Relaxed structures: amorphous Hf89Y11 oxide

A learned potential made each cell by melting and quenching, and DFT then relaxed it at 0 K.

A cell of the glass, with its volume free (Hf31O68Y4), relaxed in r2SCAN+rVV10:
103
Lattice="10.8294 0 0 0 10.8294 0 0 0 10.8294" pbc="T T T"
Hf 4.563 3.077 0.079
O 8.606 0.811 0.202
Hf 1.783 4.947 0.384
O 6.034 1.273 0.524
Hf 7.356 4.927 0.667
O 9.401 8.81 0.808
O 3.829 9.303 0.751
O 1.206 9.961 0.759
O 8.629 3.206 0.926
O 1.327 6.787 0.905
O 3.237 1.917 1.186
O 3.66 4.584 1.2
Hf 10.149 10.697 1.196
Hf 5.588 7.826 1.452
O 6.062 3.517 1.553
Hf 2.356 8.262 1.677
Y 4.549 0.265 1.763
O 9.088 5.547 1.837
Hf 7.545 1.678 1.885
O 1.093 3.935 2.112
O 6.225 5.968 2.085
O 3.896 7.038 2.14
O 10.679 1.538 2.378
Hf 9.95 3.797 2.523
O 7.421 8.27 2.545
O 8.474 10.801 2.61
Hf 9.213 7.456 2.689
Hf 1.989 1.995 2.897
Hf 4.682 4.917 2.873
O 5.11 9.306 2.988
O 6.192 1.035 3.282
O 3.356 0.604 3.479
O 8.4 2.655 3.53
O 2.186 9.022 3.51
O 10.301 8.989 3.497
O 2.967 3.452 3.805
O 0.849 6.527 3.934
Hf 6.864 9.762 3.888
O 3.66 5.773 4.343
Y 9.894 0.399 4.394
O 5.723 3.858 4.409
O 10.533 4.119 4.418
O 8.82 6.522 4.376
O 1.154 1.212 4.544
Hf 1.733 4.854 4.621
Hf 3.65 9.943 4.805
Hf 0.925 8.241 4.924
Hf 6.846 2.237 4.965
O 7.836 0.197 5.27
O 6.748 8.066 5.254
O 5.462 10.258 5.4
O 2.84 8.346 5.865
O 0.31 10.01 5.899
Y 4.607 4.954 6.072
Hf 8.019 6.746 6.131
O 1.293 3.26 6.213
O 10.019 1.613 6.307
O 7.99 3.417 6.265
Hf 9.999 3.595 6.316
O 3.137 0.327 6.387
O 8.957 8.512 6.405
O 2.231 5.538 6.461
Hf 1.155 1.087 6.575
O 5.977 2.057 6.758
Y 6.915 9.543 6.919
O 9.561 5.563 7.049
O 0.706 7.668 7.001
O 3.875 3.297 7.197
O 6.515 5.378 7.165
Hf 2.657 7.353 7.674
Hf 10.316 9.089 7.679
Hf 4.224 1.383 7.779
O 4.683 8.125 7.901
Hf 2.157 4.019 8.005
Hf 6.921 3.502 8.113
O 3.937 5.758 8.147
O 7.265 7.633 8.234
O 2.147 1.79 8.294
O 10.723 3.567 8.319
O 5.643 10.63 8.343
O 0.448 10.739 8.295
O 8.406 10.034 8.741
O 8.188 2.066 8.793
Hf 5.708 6.469 8.904
Hf 10.196 5.637 8.962
O 1.42 5.781 9.045
O 2.439 8.975 9.068
O 5.591 2.282 9.185
O 9.877 7.639 9.168
O 8.428 4.578 9.473
Hf 4.447 9.286 9.547
O 3.718 0.439 9.711
Hf 7 0.607 9.669
Hf 1.724 0.133 9.794
O 2.88 3.707 9.893
O 5.913 4.618 9.906
Hf 9.73 2.692 10
Hf 8.189 8.441 10.051
O 4.761 7.395 10.398
O 0.231 1.304 10.577
O 6.431 9.511 10.641
O 10.718 4.379 10.683
O 7.218 6.844 10.768
